Relaxed surfaces of ScYIn (P63/mmc)

Miller indices refer to the conventional cell with roughly a = 5.3 Å, c = 6.4 Å. A slab's termination, or an adsorbate's site, needn't be the most stable one. Unless it was free, the lattice is the bulk crystal's, which may come from another functional.

A (11-20) slab (16 In, 16 Sc and 16 Y atoms, net moment 7.7 μB), relaxed in r2SCAN+rVV10:
48
Lattice="9.0898 0 0 0 12.8594 0 0 0 23.172" pbc="T T F"
Y 7.748 1.597 7.318
Y 1.323 4.822 7.276
Y 7.748 8.047 7.318
Y 1.346 11.252 7.318
In 1.778 1.612 7.685
In 7.298 4.822 7.679
In 1.778 8.032 7.685
In 7.312 11.252 7.667
Sc 4.533 3.22 7.83
Sc 4.533 6.424 7.83
Sc 4.545 -0.001 7.854
Sc 4.545 9.646 7.854
Sc 9.086 0 9.976
Sc 0.027 3.234 9.959
In 2.917 4.822 10.048
Sc 0.027 6.41 9.959
Sc 9.086 9.644 9.976
In 6.161 1.609 10.064
In 6.161 8.035 10.064
In 2.931 11.252 10.07
Y 3.127 1.608 10.472
Y 5.965 4.822 10.467
Y 3.127 8.037 10.472
Y 5.977 11.252 10.458
Y 7.672 1.608 12.7
Y 1.42 4.822 12.706
Y 7.672 8.037 12.7
Y 1.432 11.252 12.714
In 1.617 1.609 13.108
In 7.462 4.822 13.124
In 1.617 8.035 13.108
In 7.476 11.252 13.102
Sc 4.541 0 13.196
Sc 4.572 3.234 13.213
Sc 4.572 6.41 13.213
Sc 4.541 9.644 13.196
Sc 0.001 -0.001 15.318
Sc 9.078 3.22 15.342
Sc 9.078 6.424 15.342
Sc 0.001 9.646 15.318
In 6.323 1.612 15.487
In 2.753 4.822 15.493
In 6.323 8.032 15.487
In 2.767 11.252 15.505
Y 3.203 1.597 15.854
Y 5.867 4.822 15.896
Y 3.203 8.047 15.854
Y 5.891 11.252 15.854

A (10-12) slab (16 In, 16 Sc and 16 Y atoms), relaxed in r2SCAN+rVV10 with the first 24 atoms held:
48
Lattice="5.248 0 0 0 22.268 0 0 0 24.0487" pbc="T T F"
Y 2.624 3.405 10.275
In 0 8.972 10.275
Y 2.624 14.539 10.275
In 0 20.106 10.275
Sc 2.624 11.093 10.65
Sc 2.624 22.227 10.65
Sc 0 5.614 10.774
Sc 0 16.748 10.774
In 0 2.168 11.149
Y 2.624 7.735 11.149
In 0 13.302 11.149
Y 2.624 18.869 11.149
In 2.624 5.261 12.899
Y 0 10.828 12.899
In 2.624 16.395 12.899
Y 0 21.962 12.899
Sc 0 7.382 13.274
Sc 0 18.516 13.274
Sc 2.624 1.903 13.399
Sc 2.624 13.037 13.399
Y 0 4.024 13.774
In 2.624 9.591 13.774
Y 0 15.158 13.774
In 2.624 20.725 13.774
In 2.624 1.656 7.691
Y 0 7.174 7.679
In 2.624 12.79 7.691
Y 0 18.308 7.679
Sc 0 3.618 8.061
Sc 0 14.752 8.061
Sc 2.624 9.252 8.248
Sc 2.624 20.386 8.248
Y 0 0.335 8.442
In 2.624 5.838 8.441
Y 0 11.469 8.442
In 2.624 16.972 8.441
In 0 1.544 15.593
Y 2.624 7.105 15.569
In 0 12.678 15.593
Y 2.624 18.239 15.569
Sc 0 9.269 15.822
Sc 0 20.403 15.822
Sc 2.624 3.824 15.933
Sc 2.624 14.958 15.933
In 0 5.81 16.337
In 0 16.944 16.337
Y 2.624 0.166 16.39
Y 2.624 11.3 16.39

A (10-11) slab (12 In, 12 Sc and 12 Y atoms), relaxed in r2SCAN+rVV10 with the first 12 atoms held:
36
Lattice="5.248 0 0 0 15.7477 0 0 0 25.1969" pbc="T T F"
Y 0 7.439 11.361
Y 2.624 15.313 11.361
Sc 2.624 5.315 11.715
Sc 0 13.188 11.715
Y 0 3.065 11.98
Y 2.624 10.939 11.98
In 2.624 2.191 13.217
In 0 10.065 13.217
Sc 2.624 7.815 13.482
Sc 0 15.689 13.482
In 0 5.69 13.836
In 2.624 13.564 13.836
Y 0 2.375 7.628
Y 2.624 10.249 7.628
Sc 2.624 0.011 8.15
Y 2.624 5.618 8.204
Sc 0 7.885 8.15
Y 0 13.492 8.204
In 0 4.838 9.523
In 2.624 12.712 9.523
Sc 2.624 2.546 9.787
Sc 0 10.42 9.787
In 0 0.444 10.012
In 2.624 8.318 10.012
Y 2.624 4.785 15.071
Y 0 12.659 15.071
Sc 0 2.579 15.62
Sc 2.624 10.453 15.62
Y 2.624 0.414 15.663
Y 0 8.288 15.663
In 2.624 7.373 16.878
In 0 15.247 16.878
Sc 0 5.372 17.174
Sc 2.624 13.246 17.174
In 2.624 3.088 17.427
In 0 10.962 17.427

A (20-23) slab (16 In, 16 Sc and 16 Y atoms, net moment 0.1 μB), relaxed in r2SCAN+rVV10 with the first 18 atoms held:
48
Lattice="5.248 0 0 2.624 18.7422 0 0 0 27.2537" pbc="T T F"
In 5.248 5.513 11.548
Sc 2.624 7.666 11.622
In 5.248 9.923 11.808
Y 2.624 0.001 12.328
Sc 5.248 2.258 12.513
Y 2.624 4.411 12.587
In 2.624 13.231 13.107
Sc 5.248 15.384 13.182
In 2.624 17.641 13.367
Y 5.248 7.719 13.887
Sc 2.624 9.976 14.072
Y 5.248 12.129 14.147
In 2.624 2.207 14.666
Sc 5.248 4.359 14.741
In 2.624 6.617 14.926
Y 2.624 15.437 15.446
Sc 5.248 17.694 15.631
Y 5.248 1.104 15.706
Y 5.246 14.467 7.613
Y 2.623 0.127 7.939
Sc 2.623 16.53 8.03
In 2.624 8.936 8.458
Sc 5.247 10.922 8.558
In 2.622 13.187 8.623
Y 5.248 3.267 9.153
Y 5.248 7.718 9.368
Sc 2.624 5.485 9.491
In 5.248 16.568 9.952
Sc 2.624 18.692 10.103
In 2.623 2.225 10.266
Y 2.624 11.012 10.791
Sc 5.248 13.281 10.804
Y 2.624 15.436 11.067
In 5.251 10.006 16.264
Sc 2.627 12.094 16.37
In 5.249 14.326 16.462
Y 2.623 4.385 16.991
Y 2.626 8.812 17.194
Sc 5.249 6.523 17.39
Sc 2.619 1.164 17.852
In 2.646 17.631 17.853
In 5.246 3.243 17.985
Sc 2.642 14.378 18.584
Y 5.257 12.288 18.726
Y 5.276 16.36 18.87
In 2.623 6.735 19.214
Sc 5.253 9.066 19.369
In 2.631 10.997 19.512

A (10-13) slab (24 In, 24 Sc and 24 Y atoms), relaxed in r2SCAN+rVV10 with the first 30 atoms held:
72
Lattice="5.248 0 0 0 30.1494 0 0 0 26.7005" pbc="T T F"
Y 2.624 14.391 11.204
Y 0 29.466 11.204
Sc 0 2.71 11.296
Sc 2.624 17.785 11.296
Y 0 6.169 11.527
Y 2.624 21.243 11.527
In 2.624 4.798 12.173
In 0 19.873 12.173
Sc 2.624 8.257 12.404
Sc 0 23.332 12.404
In 2.624 11.651 12.496
In 0 26.725 12.496
Y 0 10.28 13.142
Y 2.624 25.355 13.142
Sc 0 13.674 13.235
Sc 2.624 28.749 13.235
Y 2.624 2.058 13.466
Y 0 17.132 13.466
In 0 0.688 14.112
In 2.624 15.762 14.112
Sc 0 4.146 14.342
Sc 2.624 19.221 14.342
In 0 7.54 14.435
In 2.624 22.614 14.435
Y 2.624 6.17 15.081
Y 0 21.244 15.081
Sc 2.624 9.563 15.173
Sc 0 24.638 15.173
Y 2.624 13.022 15.404
Y 0 28.096 15.404
Y 0 14.408 7.683
Y 2.624 29.482 7.683
In 2.624 13.161 8.379
In 0 28.235 8.379
Sc 0 1.331 8.605
Sc 2.624 16.406 8.605
In 0 4.898 8.677
In 2.624 19.973 8.677
Y 2.624 3.49 9.171
Y 0 18.564 9.171
Sc 2.624 6.756 9.429
Sc 0 21.831 9.429
Y 2.624 10.356 9.549
Y 0 25.43 9.549
In 0 8.878 10.171
In 2.624 23.952 10.171
Sc 0 12.347 10.373
Sc 2.624 27.422 10.373
In 2.624 0.74 10.524
In 0 15.815 10.524
In 0 11.635 16.066
In 2.624 26.71 16.066
Sc 0 15.001 16.303
Sc 2.624 30.076 16.303
In 2.624 3.502 16.561
In 0 18.577 16.561
Y 0 1.988 16.916
Y 2.624 17.063 16.916
Sc 0 5.582 17.269
Sc 2.624 20.656 17.269
Y 0 8.905 17.426
Y 2.624 23.98 17.426
In 2.624 7.493 17.914
In 0 22.568 17.914
Sc 2.624 10.978 18.045
Sc 0 26.052 18.045
In 2.624 14.383 18.431
In 0 29.458 18.431
Sc 2.624 1.255 18.907
Sc 0 16.329 18.907
Y 0 12.859 18.997
Y 2.624 27.934 18.997

A (20-23) slab (16 In, 16 Sc and 16 Y atoms, net moment 7.6 μB), relaxed in r2SCAN+rVV10 with the first 18 atoms held:
48
Lattice="5.248 0 0 2.624 18.7422 0 0 0 27.2537" pbc="T T F"
Y 5.248 12.13 11.548
Sc 2.624 14.388 11.733
Y 5.248 16.54 11.808
In 2.624 6.618 12.328
Sc 5.248 8.771 12.402
In 2.624 11.028 12.587
Y 5.248 1.106 13.107
Sc 2.624 3.363 13.293
Y 5.248 5.516 13.367
In 5.248 14.336 13.887
Sc 2.624 16.489 13.961
In 2.624 0.004 14.147
Y 2.624 8.824 14.666
Sc 5.248 11.081 14.852
Y 2.624 13.234 14.926
In 5.248 3.312 15.446
Sc 2.624 5.464 15.52
In 5.248 7.722 15.706
In 2.624 2.297 7.688
Sc 5.248 4.218 7.871
In 2.624 6.459 8.06
Y 2.624 15.478 8.441
Y 5.248 1.034 8.537
Sc 5.248 17.602 8.733
In 5.248 10.011 9.261
Sc 2.624 12.068 9.302
In 5.248 14.294 9.407
Sc 5.248 6.684 9.867
Y 2.624 4.366 10.076
Y 2.624 8.864 10.235
In 2.624 17.653 10.741
Sc 2.624 1.066 10.84
In 5.248 3.232 11.008
Y 5.248 16.555 16.18
Sc 5.248 0.021 16.538
Y 2.624 2.196 16.499
In 2.624 11.007 17.009
Sc 5.248 13.223 17.125
In 2.624 15.391 17.281
Sc 2.624 7.743 17.808
Y 5.248 5.53 17.858
Y 5.248 9.912 18.156
Sc 5.248 2.315 18.663
In 5.248 18.721 18.652
In 2.624 4.346 18.77
Sc 5.248 15.419 19.221
Y 2.624 13.117 19.326
Y 2.624 17.418 19.654

A (11-22) slab (24 In, 24 Sc and 24 Y atoms), relaxed in r2SCAN+rVV10:
72
Lattice="9.0898 0 0 0 16.5991 0 0 0 27.4005" pbc="T T F"
Sc 0.477 2.244 7.994
Sc 0.477 10.544 7.994
Y 6.173 3.508 8.437
Y 6.173 11.808 8.437
Y 7.316 8.194 8.613
Y 7.316 16.493 8.613
In 3.024 3.638 8.742
In 3.024 11.938 8.742
In 1.281 7.812 8.865
In 1.281 16.112 8.865
Sc 4.039 0.893 9.305
Sc 4.039 9.193 9.305
Sc 0.082 4.979 9.693
Sc 0.082 13.279 9.693
In 6.276 6.033 10.45
In 6.276 14.333 10.45
Y 3.204 6.19 10.572
Y 3.204 14.49 10.572
In 7.709 2.186 10.702
In 7.709 10.486 10.702
Y 1.609 2.181 11.009
Y 1.609 10.481 11.009
Sc 4.705 3.308 11.511
Sc 4.705 11.607 11.511
Sc 0.027 7.488 11.658
Sc 0.027 15.788 11.658
Y 5.906 0.304 12.299
Y 5.906 8.603 12.299
In 2.936 0.206 12.847
Y 7.556 4.592 12.816
In 1.48 4.817 12.782
In 2.936 8.506 12.847
Y 7.556 12.892 12.816
In 1.48 13.116 12.782
Sc 8.925 1.619 13.686
Sc 4.38 5.856 13.715
Sc 8.925 9.919 13.686
Sc 4.38 14.155 13.715
In 6.025 2.658 14.618
Y 3.011 2.883 14.584
In 7.481 7.269 14.554
In 6.025 10.958 14.618
Y 3.011 11.183 14.584
In 7.481 15.569 14.554
Y 1.361 7.171 15.101
Y 1.361 15.471 15.101
Sc 4.572 8.287 15.743
Sc 4.572 16.586 15.743
Sc 0.16 4.168 15.89
Sc 0.16 12.467 15.89
Y 6.154 5.294 16.392
Y 6.154 13.593 16.392
In 3.164 5.289 16.698
In 3.164 13.589 16.698
Y 7.749 1.285 16.829
Y 7.749 9.585 16.829
In 1.731 1.442 16.951
In 1.731 9.742 16.951
Sc 4.627 2.496 17.708
Sc 4.627 10.795 17.708
Sc 8.583 6.582 18.095
Sc 8.583 14.882 18.095
In 5.826 7.963 18.535
In 5.826 16.262 18.535
In 7.569 3.837 18.659
In 7.569 12.137 18.659
Y 2.771 7.581 18.787
Y 2.771 15.88 18.787
Y 1.628 3.967 18.963
Y 1.628 12.267 18.963
Sc 5.022 5.231 19.406
Sc 5.022 13.53 19.406

A (10-13) slab (24 In, 24 Sc and 24 Y atoms, net moment 1 μB), relaxed in r2SCAN+rVV10 with the first 30 atoms held:
72
Lattice="5.248 0 0 0 30.1494 0 0 0 28.639" pbc="T T F"
Y 0 7.538 12.266
Y 2.624 22.613 12.266
Sc 0 10.931 12.358
Sc 2.624 26.006 12.358
Y 0 14.39 12.589
Y 2.624 29.465 12.589
In 2.624 13.02 13.235
In 0 28.095 13.235
Sc 0 1.404 13.466
Sc 2.624 16.478 13.466
In 0 4.797 13.558
In 2.624 19.872 13.558
Y 2.624 3.427 14.204
Y 0 18.502 14.204
Sc 2.624 6.821 14.297
Sc 0 21.895 14.297
Y 2.624 10.279 14.527
Y 0 25.354 14.527
In 0 8.909 15.173
In 2.624 23.984 15.173
Sc 0 12.368 15.404
Sc 2.624 27.442 15.404
In 2.624 0.687 15.497
In 0 15.761 15.497
Y 2.624 14.391 16.143
Y 0 29.466 16.143
Sc 0 2.71 16.235
Sc 2.624 17.785 16.235
Y 0 6.169 16.466
Y 2.624 21.243 16.466
In 0 2.174 7.789
Sc 0 28.785 7.796
Y 2.624 0.797 8.362
Sc 2.624 4.05 8.538
Y 2.624 7.754 8.642
In 0 6.191 9.241
In 2.624 28.063 9.454
Sc 2.624 24.842 9.619
Sc 0 9.56 9.662
In 0 13.139 9.74
Y 2.624 11.709 10.222
Sc 0 0 10.44
Sc 2.624 15.001 10.449
Y 0 26.798 10.446
Y 0 3.42 10.657
Y 2.624 18.566 10.695
Sc 2.624 5.543 11.24
In 0 17.116 11.213
In 2.624 2.043 11.31
In 0 23.895 11.403
In 2.624 8.947 11.566
Sc 0 20.526 11.583
In 2.624 4.848 16.988
Sc 2.624 8.221 17.084
In 0 19.845 17.117
Sc 0 23.283 17.405
In 0 26.752 17.439
In 2.624 11.626 17.507
Y 0 10.123 18.034
Y 2.624 25.369 18.041
Sc 0 13.803 18.228
Sc 2.624 28.874 18.318
Y 2.624 2.156 18.409
Y 0 17.091 18.456
In 0 0.64 18.915
In 2.624 15.687 18.981
Sc 2.624 19.181 19.052
In 2.624 22.604 19.444
Y 0 21.067 19.991
Sc 0 24.775 20.156
Y 0 28.072 20.368
In 2.624 26.514 20.867

A (20-21) slab (12 In, 12 Sc and 12 Y atoms, net moment 2.4 μB), relaxed in r2SCAN+rVV10 with the first 14 atoms held:
36
Lattice="5.248 0 0 2.624 13.639 0 0 0 28.0023" pbc="T T F"
Sc 2.624 1.589 11.782
In 5.248 6.568 11.935
Y 2.624 13.135 12.649
Sc 2.624 4.476 12.802
Y 5.248 9.599 13.006
In 5.248 2.527 13.721
Sc 2.624 7.651 13.925
In 5.248 12.63 14.078
Y 5.248 5.558 14.792
Sc 2.624 10.538 14.945
Y 2.624 2.023 15.149
In 5.248 8.59 15.863
Sc 5.248 0.074 16.067
In 2.624 5.054 16.22
In 2.624 8.263 7.936
Y 2.624 1.195 8.487
Y 2.624 11.358 8.517
Sc 5.248 6.108 8.64
In 2.624 4.239 9.269
Sc 5.248 9.169 9.53
In 5.248 0.497 9.827
Y 2.624 7.06 10.605
Y 5.248 3.534 10.722
Sc 5.248 12.078 10.693
In 2.624 10.154 11.423
Sc 5.248 2.99 17.014
Y 5.248 11.575 16.96
Y 2.624 8.092 17.257
In 2.624 0.982 17.953
Sc 5.248 6.066 18.321
In 2.624 11.131 18.703
Y 2.624 3.897 19.089
Sc 5.248 9.073 19.155
Y 5.248 0.748 19.519
In 2.624 6.973 19.936
Sc 5.248 12.36 20.06

A (0001) slab (4 In, 4 Sc and 4 Y atoms, net moment 1.4 μB), relaxed in r2SCAN+rVV10 with the first 6 atoms held:
12
Lattice="5.248 0 0 -2.624 4.5449 0 0 0 26.4757" pbc="T T F"
Y 2.624 1.515 10.865
In 0 3.03 10.865
Sc 0 0 12.396
In 2.624 1.515 14.08
Y 0 3.03 14.08
Sc 0 0 15.763
Y 0 3.03 7.58
In 2.624 1.515 7.795
Sc 0 0 9.189
Y 2.624 1.515 17.181
In 0 3.03 17.531
Sc 0 0 18.733

A (11-21) slab (20 In, 20 Sc and 20 Y atoms, net moment 4.5 μB), relaxed in r2SCAN+rVV10 with the first 20 atoms held:
60
Lattice="9.0898 0 0 0 13.8891 0 0 0 27.4474" pbc="T T F"
Sc 4.545 4.891 11.873
Sc 0 11.835 11.873
In 1.515 6.45 12.509
Y 7.575 6.45 12.509
Y 3.03 13.394 12.509
In 6.06 13.394 12.509
Sc 0 1.064 13.145
Sc 4.545 8.009 13.145
In 3.03 2.482 13.724
Y 6.06 2.482 13.724
Y 1.515 9.426 13.724
In 7.575 9.426 13.724
Sc 0 3.899 14.302
Sc 4.545 10.844 14.302
Y 3.03 5.458 14.938
In 6.06 5.458 14.938
In 1.515 12.403 14.938
Y 7.575 12.403 14.938
Sc 4.545 0.073 15.575
Sc 0 7.017 15.575
Y 7.598 8.535 7.581
In 1.522 8.493 7.947
Sc 4.408 9.815 8.438
Sc 0.333 2.925 8.499
Y 6.14 4.648 8.67
In 7.14 11.407 8.722
Y 1.178 11.548 8.685
In 3.046 4.302 9.009
Sc 0.129 5.961 9.42
Sc 4.446 12.781 9.584
In 1.603 0.545 10.012
Y 7.573 0.462 9.952
Y 3.19 7.295 10.132
In 6.195 7.475 10.052
Sc 4.445 2.013 10.621
Sc 0.015 8.97 10.645
In 7.481 3.459 11.176
In 2.907 10.422 11.164
Y 5.99 10.407 11.328
Y 1.449 3.506 11.403
Y 1.449 1.457 16.045
Y 5.99 8.446 16.119
In 7.481 1.505 16.272
In 2.907 8.43 16.283
Sc 4.445 2.951 16.827
Sc 0.015 9.883 16.802
Y 3.19 11.558 17.316
In 1.603 4.418 17.436
In 6.195 11.378 17.396
Y 7.573 4.502 17.495
Sc 4.446 6.072 17.863
Sc 0.129 12.892 18.028
In 3.046 0.661 18.438
In 7.14 7.446 18.726
Y 6.14 0.316 18.778
Y 1.178 7.305 18.763
Sc 0.333 2.039 18.948
Sc 4.408 9.038 19.009
In 1.522 10.36 19.5
Y 7.598 10.317 19.867

A (11-21) slab (20 In, 20 Sc and 20 Y atoms), relaxed in r2SCAN+rVV10 with the first 24 atoms held:
60
Lattice="9.0898 0 0 0 13.8891 0 0 0 26.8112" pbc="T T F"
In 3.03 2.482 11.294
Y 6.06 2.482 11.294
Y 1.515 9.426 11.294
In 7.575 9.426 11.294
Sc 0 3.899 11.873
Sc 4.545 10.844 11.873
Y 3.03 5.458 12.509
In 6.06 5.458 12.509
In 1.515 12.403 12.509
Y 7.575 12.403 12.509
Sc 4.545 0.073 13.145
Sc 0 7.017 13.145
Y 1.515 1.49 13.724
In 7.575 1.49 13.724
In 3.03 8.435 13.724
Y 6.06 8.435 13.724
Sc 4.545 2.908 14.302
Sc 0 9.853 14.302
In 1.515 4.467 14.938
Y 7.575 4.467 14.938
Y 3.03 11.411 14.938
In 6.06 11.411 14.938
Sc 4.545 6.026 15.575
Sc 0 12.97 15.575
Y 7.646 0.644 7.53
Y 3.101 7.589 7.53
In 1.569 0.529 7.915
In 6.114 7.474 7.915
Sc 4.493 1.884 8.427
Sc 9.038 8.829 8.427
Y 1.406 3.576 8.729
Y 5.951 10.521 8.729
In 7.326 3.463 8.76
In 2.781 10.408 8.76
Sc 4.628 4.97 9.428
Sc 0.083 11.914 9.428
In 1.687 6.496 10.004
In 6.232 13.44 10.004
Y 7.742 6.328 10.147
Y 3.197 13.272 10.147
Sc 0.059 1.02 10.64
Sc 4.604 7.965 10.64
Y 6.007 0.51 16.027
Y 1.462 7.454 16.027
In 2.944 0.524 16.265
In 7.489 7.468 16.265
Sc 9.028 1.963 16.826
Sc 4.483 8.907 16.826
In 6.247 3.408 17.489
Y 3.122 3.519 17.457
In 1.702 10.352 17.489
Y 7.667 10.463 17.457
Sc 0.046 5.083 17.806
Sc 4.591 12.028 17.806
In 2.957 6.55 18.452
In 7.502 13.495 18.452
Y 6.017 6.275 18.699
Y 1.472 13.22 18.699
Sc 4.845 1.043 18.916
Sc 0.3 7.988 18.916
